Relaxed structures from a DFT study of Li on Hf's site in HfO2 (P21/c)

They can include metastable forms and reference structures, such as a clean host or a free molecule. Learned potentials proposed many of the starting structures, and made any amorphous part.

A periodic cell (Hf47LiO96, charge -1), relaxed in HSE06:
144
Lattice="-4.2489 10.3633 -5.2169 4.2489 10.3633 5.2169 11.0918 -5.1816 -5.2374" pbc="T T T"
Hf 7.683 5.366 -8.984
O 6.171 6.505 -7.911
O 6.659 3.867 -7.747
O 6.642 9.023 -7.721
O 8.585 6.233 -7.275
O 8.493 0.899 -7.051
O 8.502 11.251 -7.075
O 3.36 6.047 -7.028
Hf 5.076 4.963 -6.751
Hf 5.087 10.143 -6.767
Hf 7.313 2.377 -6.319
Hf 2.191 7.546 -6.3
Hf 7.305 7.556 -6.338
O 8.978 -1.709 -6.025
O 3.907 3.445 -6.016
O 8.973 3.558 -6.006
O -1.179 8.587 -6.018
O 3.897 8.655 -6.03
O 8.981 8.696 -5.98
O 10.843 1.301 -5.371
O 10.849 6.449 -5.369
O 5.76 11.629 -5.363
O 10.845 11.599 -5.353
O 5.736 1.267 -5.332
O 0.628 6.418 -5.327
O 5.743 6.441 -5.344
O 0.724 11.632 -5.326
O 10.753 -4.005 -5.219
O 6.205 3.929 -5.118
O 1.094 9.115 -5.094
O 6.214 9.103 -5.116
O -1.895 11.684 -4.835
O 8.093 6.821 -4.507
O 8.054 1.721 -4.444
O 2.934 6.906 -4.434
O 2.992 12.079 -4.43
O 8.066 12.058 -4.449
Hf 9.796 -2.393 -4.185
Hf 9.772 2.824 -4.157
Hf -0.439 13.211 -4.228
Hf 4.681 13.179 -4.151
Hf 9.757 13.17 -4.167
Hf 4.633 2.798 -4.122
Hf -0.48 7.967 -4.12
Hf 4.646 7.98 -4.15
Hf 9.762 7.982 -4.149
Hf 6.88 0.221 -3.695
Hf 11.962 0.197 -3.74
Hf 1.734 5.369 -3.685
Hf 6.87 5.39 -3.709
Hf 12.009 5.399 -3.716
Hf 1.775 10.608 -3.698
Hf 6.872 10.575 -3.712
Hf 11.981 10.571 -3.697
Hf 6.867 15.78 -3.708
O 8.571 -0.88 -3.413
O 3.487 4.326 -3.43
O 8.575 4.293 -3.39
O -1.686 9.409 -3.378
O 8.551 9.438 -3.376
O 3.473 9.486 -3.421
O 3.496 14.682 -3.42
O 8.577 14.662 -3.411
O 10.426 1.331 -2.757
O 0.209 11.711 -2.751
O 5.321 11.698 -2.754
O 5.285 1.336 -2.703
O 0.185 6.541 -2.718
O 5.338 6.536 -2.747
O 10.428 6.51 -2.74
O 10.407 11.704 -2.731
O 5.3 16.897 -2.723
O 0.62 3.919 -2.58
O 5.762 -1.321 -2.48
O 10.902 3.847 -2.518
O 5.794 3.853 -2.504
O 5.783 9.035 -2.5
O 10.87 9.03 -2.493
O 0.668 9.058 -2.498
O 0.67 14.23 -2.506
O 5.794 14.209 -2.508
O 7.633 0.894 -1.831
O 2.514 6.095 -1.845
O 7.645 6.1 -1.83
O 12.743 6.07 -1.83
O 7.62 11.25 -1.823
O 2.516 11.259 -1.829
O 2.505 16.402 -1.814
Hf 4.204 10.142 -1.556
Hf -0.895 10.173 -1.567
Hf -0.869 4.923 -1.517
Hf 4.201 4.968 -1.532
Hf 9.351 4.98 -1.536
Hf 9.326 10.156 -1.521
Hf -0.906 15.308 -1.528
Hf 4.222 15.319 -1.524
Hf 4.234 -0.214 -1.418
Li 1.41 2.741 -1.164
Hf 6.474 2.394 -1.1
Hf 11.586 2.381 -1.121
Hf 1.312 7.562 -1.104
Hf 6.442 7.556 -1.097
Hf 11.546 7.555 -1.089
Hf 1.328 12.75 -1.089
Hf 6.44 12.746 -1.098
Hf 1.324 17.902 -1.091
O 2.452 0.929 -1.013
O 8.176 3.489 -0.805
O 13.286 3.488 -0.816
O 3.029 8.658 -0.799
O 3.04 13.839 -0.787
O 3.098 3.56 -0.748
O 8.101 8.722 -0.725
O 4.876 11.615 -0.175
O 4.892 6.441 -0.125
O 9.947 6.469 -0.111
O 5.422 3.918 0.134
O 10.492 3.946 0.092
O 0.158 3.99 0.142
O 0.238 9.12 0.105
O 5.321 9.11 0.091
O 10.435 9.119 0.126
O 0.226 14.273 0.117
O 5.364 14.268 0.082
O 0.27 19.415 0.097
O 2.086 6.851 0.768
O 7.169 6.946 0.824
O 12.27 6.91 0.793
O 2.08 12.064 0.781
O 2.076 17.217 0.784
O 7.144 12.078 0.86
Hf 3.754 7.973 1.089
Hf 8.864 8.047 1.13
Hf 3.809 13.172 1.122
Hf 5.894 10.549 1.427
Hf 6.023 5.402 1.527
O 2.536 4.179 1.849
O 2.598 9.46 1.818
O 2.54 14.611 1.834
O 7.647 9.604 1.946
O 4.443 11.6 2.397
O 4.432 6.507 2.486
O 4.948 9.024 2.711
Hf 3.42 10.225 3.711

A periodic cell (Hf47LiO96, charge -2, net moment 1 μB), relaxed in HSE06:
144
Lattice="-4.2489 10.3633 -5.2169 4.2489 10.3633 5.2169 11.0918 -5.1816 -5.2374" pbc="T T T"
Hf 7.633 5.338 -8.932
O 6.147 6.511 -7.891
O 6.639 3.846 -7.722
O 6.663 9.023 -7.715
O 8.506 6.097 -7.105
O 8.489 0.871 -7.038
O 3.349 6.046 -7.019
O 8.478 11.241 -7.029
Hf 5.088 10.136 -6.77
Hf 5.065 4.971 -6.734
Hf 7.311 2.355 -6.314
Hf 2.175 7.569 -6.302
Hf 7.29 7.561 -6.317
O 9.007 -1.734 -6.044
O 3.911 3.452 -6.027
O 8.997 3.501 -6.037
O -1.193 8.605 -6.035
O 3.904 8.645 -6.026
O 9.01 8.649 -6.033
O 10.847 1.314 -5.376
O 10.836 6.444 -5.365
O 5.749 11.617 -5.356
O 5.74 1.249 -5.342
O 0.621 6.425 -5.335
O 5.728 6.435 -5.32
O 0.635 11.63 -5.327
O 10.842 11.607 -5.344
O 10.785 -4.018 -5.219
O 6.212 3.926 -5.109
O 1.102 9.105 -5.096
O 6.213 9.097 -5.113
O 8.056 6.875 -4.451
O 8.051 1.719 -4.434
O 2.925 6.91 -4.417
O 2.953 12.074 -4.431
O 8.041 12.082 -4.43
Hf 9.831 -2.392 -4.193
Hf 9.77 2.812 -4.162
Hf 9.767 7.98 -4.156
Hf -0.419 13.238 -4.157
Hf 4.664 13.17 -4.153
Hf 9.749 13.16 -4.163
Hf 4.647 2.802 -4.133
Hf -0.469 7.99 -4.139
Hf 4.632 7.983 -4.132
O -2.209 12.118 -4.099
Hf 6.883 0.195 -3.697
Hf 11.979 0.218 -3.737
Hf 1.73 5.367 -3.689
Hf 6.858 5.397 -3.692
Hf 12 5.395 -3.711
Hf 1.757 10.585 -3.705
Hf 6.865 10.573 -3.713
Hf 11.993 10.569 -3.698
Hf 6.879 15.773 -3.709
O 8.592 -0.885 -3.419
O 3.48 4.312 -3.415
O 8.578 4.307 -3.421
O -1.657 9.483 -3.427
O 3.476 9.496 -3.411
O 8.58 9.481 -3.431
O 3.493 14.672 -3.422
O 8.591 14.675 -3.415
O 10.421 1.334 -2.754
O 5.318 1.335 -2.731
O 0.19 6.543 -2.728
O 5.315 6.534 -2.723
O 10.415 6.51 -2.745
O 0.205 11.709 -2.731
O 5.31 11.696 -2.748
O 10.414 11.697 -2.733
O 5.305 16.879 -2.731
O 0.635 3.904 -2.59
O 5.794 -1.335 -2.51
O 5.784 3.847 -2.497
O 10.889 3.843 -2.521
O 0.669 9.048 -2.499
O 5.786 9.039 -2.497
O 10.88 9.021 -2.511
O 0.684 14.224 -2.5
O 5.796 14.203 -2.519
O 2.488 0.829 -1.802
O 7.628 0.873 -1.822
O 12.718 6.043 -1.818
O 2.497 6.058 -1.813
O 7.616 6.059 -1.814
O 2.508 11.243 -1.815
O 7.618 11.231 -1.83
O 2.511 16.405 -1.81
Hf 4.15 -0.18 -1.543
Hf -0.847 4.916 -1.52
Hf 4.184 4.932 -1.504
Hf 9.333 4.968 -1.543
Hf 9.327 10.141 -1.537
Hf -0.887 10.155 -1.547
Hf 4.225 10.154 -1.516
Hf -0.903 15.332 -1.521
Hf 4.229 15.316 -1.529
Li 1.559 2.552 -1.395
Hf 6.443 2.371 -1.097
Hf 11.57 2.388 -1.112
Hf 1.326 7.561 -1.097
Hf 6.423 7.561 -1.083
Hf 11.559 7.551 -1.096
Hf 1.332 12.742 -1.084
Hf 6.438 12.734 -1.099
Hf 1.322 17.909 -1.088
O 8.17 3.455 -0.821
O 13.275 3.478 -0.813
O 8.155 8.64 -0.818
O 3.041 8.658 -0.803
O 3.042 13.831 -0.801
O 3.11 3.469 -0.729
O 4.87 6.431 -0.109
O 9.979 6.434 -0.129
O 4.884 11.637 -0.15
O 5.44 3.935 0.125
O 10.475 3.931 0.094
O 0.234 9.125 0.102
O 5.345 9.11 0.118
O 10.463 9.106 0.096
O 0.23 14.283 0.112
O 5.371 14.28 0.072
O 0.258 19.409 0.114
O 0.148 4.03 0.156
O 2.071 6.902 0.787
O 7.189 6.905 0.795
O 12.283 6.913 0.795
O 2.049 12.081 0.79
O 7.187 12.087 0.788
O 2.074 17.241 0.798
Hf 3.783 8.002 1.095
Hf 8.906 7.997 1.082
Hf 3.806 13.159 1.113
Hf 6.024 5.411 1.524
Hf 5.999 10.621 1.588
O 2.629 4.348 1.817
O 2.58 9.46 1.817
O 7.73 9.484 1.784
O 2.555 14.625 1.823
O 4.327 11.61 2.39
O 4.446 6.517 2.501
O 4.919 9.012 2.729
Hf 3.412 10.222 3.705

A periodic cell (Hf47LiO96, charge -3), relaxed in HSE06:
144
Lattice="-4.2489 10.3633 -5.2169 4.2489 10.3633 5.2169 11.0918 -5.1816 -5.2374" pbc="T T T"
Hf 7.746 5.385 -8.918
O 6.179 6.524 -7.958
O 6.658 3.844 -7.733
O 6.662 9.033 -7.736
O 3.359 5.989 -7.051
O 8.473 0.867 -7.029
O 8.487 6.057 -7.04
O 8.475 11.227 -7.03
Hf 5.02 4.995 -6.772
Hf 5.069 10.122 -6.736
Hf 7.293 2.382 -6.306
Li 2.441 7.574 -6.267
Hf 7.293 7.563 -6.311
O 9.041 8.631 -6.052
O 9.039 -1.726 -6.05
O 3.93 3.418 -6.042
O 9.02 3.465 -6.035
O -1.233 8.637 -6.033
O 4.001 8.667 -6.016
O 10.856 -3.927 -5.355
O 10.872 6.442 -5.363
O 10.837 11.614 -5.354
O 0.623 11.673 -5.359
O 5.737 1.237 -5.34
O 10.842 1.256 -5.333
O 5.756 6.43 -5.34
O 5.732 11.618 -5.335
O 0.475 6.357 -5.224
O 6.221 3.916 -5.099
O 6.308 9.111 -5.113
O 1.007 9.209 -5.069
O 8.039 1.737 -4.424
O 8.072 6.891 -4.437
O -2.182 12.088 -4.413
O 2.936 12.084 -4.434
O 8.047 12.078 -4.428
O 2.939 6.885 -4.316
Hf -0.406 7.971 -4.181
Hf 4.565 7.983 -4.201
Hf 9.776 7.99 -4.163
Hf 9.765 -2.369 -4.148
Hf 4.653 2.81 -4.138
Hf 9.749 2.809 -4.141
Hf -0.457 13.171 -4.149
Hf 4.648 13.187 -4.13
Hf 9.766 13.171 -4.145
Hf 6.847 0.178 -3.69
Hf 11.976 0.222 -3.705
Hf 1.753 5.443 -3.736
Hf 6.864 5.407 -3.706
Hf 11.989 5.403 -3.724
Hf 1.743 10.582 -3.722
Hf 6.865 10.564 -3.709
Hf 11.993 10.595 -3.712
Hf 6.868 15.811 -3.641
O 8.615 -0.844 -3.451
O 8.6 14.662 -3.455
O 3.476 4.296 -3.417
O 8.594 4.319 -3.417
O -1.639 9.489 -3.405
O 3.468 9.521 -3.411
O 8.603 9.489 -3.431
O 3.438 14.638 -3.41
O 10.431 6.521 -2.758
O 5.182 16.778 -2.85
O 5.302 1.362 -2.73
O 10.439 1.366 -2.736
O 0.188 6.531 -2.675
O 5.321 6.508 -2.723
O 0.192 11.7 -2.736
O 5.303 11.693 -2.729
O 10.416 11.698 -2.735
O 5.737 -1.267 -2.608
O 0.66 3.835 -2.498
O 5.797 3.86 -2.501
O 10.906 3.866 -2.504
O 0.683 9.03 -2.481
O 5.781 9.036 -2.502
O 10.908 9.027 -2.528
O 0.664 14.205 -2.502
O 5.786 14.188 -2.505
O 2.509 0.867 -1.81
O 7.617 0.885 -1.825
O 2.475 6.022 -1.768
O 12.732 6.047 -1.832
O 7.634 6.072 -1.823
O 2.501 11.242 -1.797
O 7.616 11.219 -1.818
O 2.478 16.405 -1.803
Hf 4.268 -0.27 -1.532
Hf -0.883 4.971 -1.525
Hf 4.211 4.978 -1.542
Hf 9.344 4.976 -1.525
Hf -0.891 10.141 -1.539
Hf 4.218 10.146 -1.537
Hf 9.334 10.136 -1.537
Hf -0.894 15.33 -1.53
Hf 4.277 15.41 -1.517
Hf 1.335 2.363 -1.096
Hf 6.441 2.379 -1.105
Hf 11.54 2.38 -1.09
Hf 1.32 7.551 -1.084
Hf 6.438 7.562 -1.101
Hf 11.559 7.561 -1.11
Hf 6.438 12.735 -1.098
Hf 1.357 12.756 -1.091
Hf 1.327 17.917 -1.082
O 3.042 3.46 -0.81
O 8.157 3.482 -0.809
O 13.274 3.45 -0.836
O 3.04 8.639 -0.81
O 8.154 8.651 -0.808
O 3.06 13.845 -0.799
O 10.005 6.46 -0.163
O 4.854 6.452 -0.126
O 4.87 11.619 -0.12
O 0.246 3.931 0.113
O 5.347 3.948 0.1
O 10.462 3.93 0.106
O 0.233 9.108 0.12
O 5.343 9.11 0.106
O 10.489 9.096 0.06
O 0.25 14.299 0.108
O 5.4 14.262 0.102
O 0.229 19.475 0.111
O 2.059 6.917 0.819
O 7.161 6.901 0.782
O 12.309 6.913 0.772
O 2.075 12.1 0.809
O 7.191 12.062 0.791
O 2.031 17.298 0.818
Hf 3.789 7.986 1.078
Hf 8.924 7.977 1.108
Hf 3.805 13.191 1.07
Hf 6.022 5.4 1.519
Hf 6.016 10.574 1.529
O 2.612 4.323 1.795
O 7.659 9.437 1.814
O 2.613 9.502 1.792
O 2.613 14.688 1.805
O 4.43 6.513 2.488
O 4.437 11.693 2.491
O 4.901 9.021 2.721
Hf 3.353 10.148 3.693
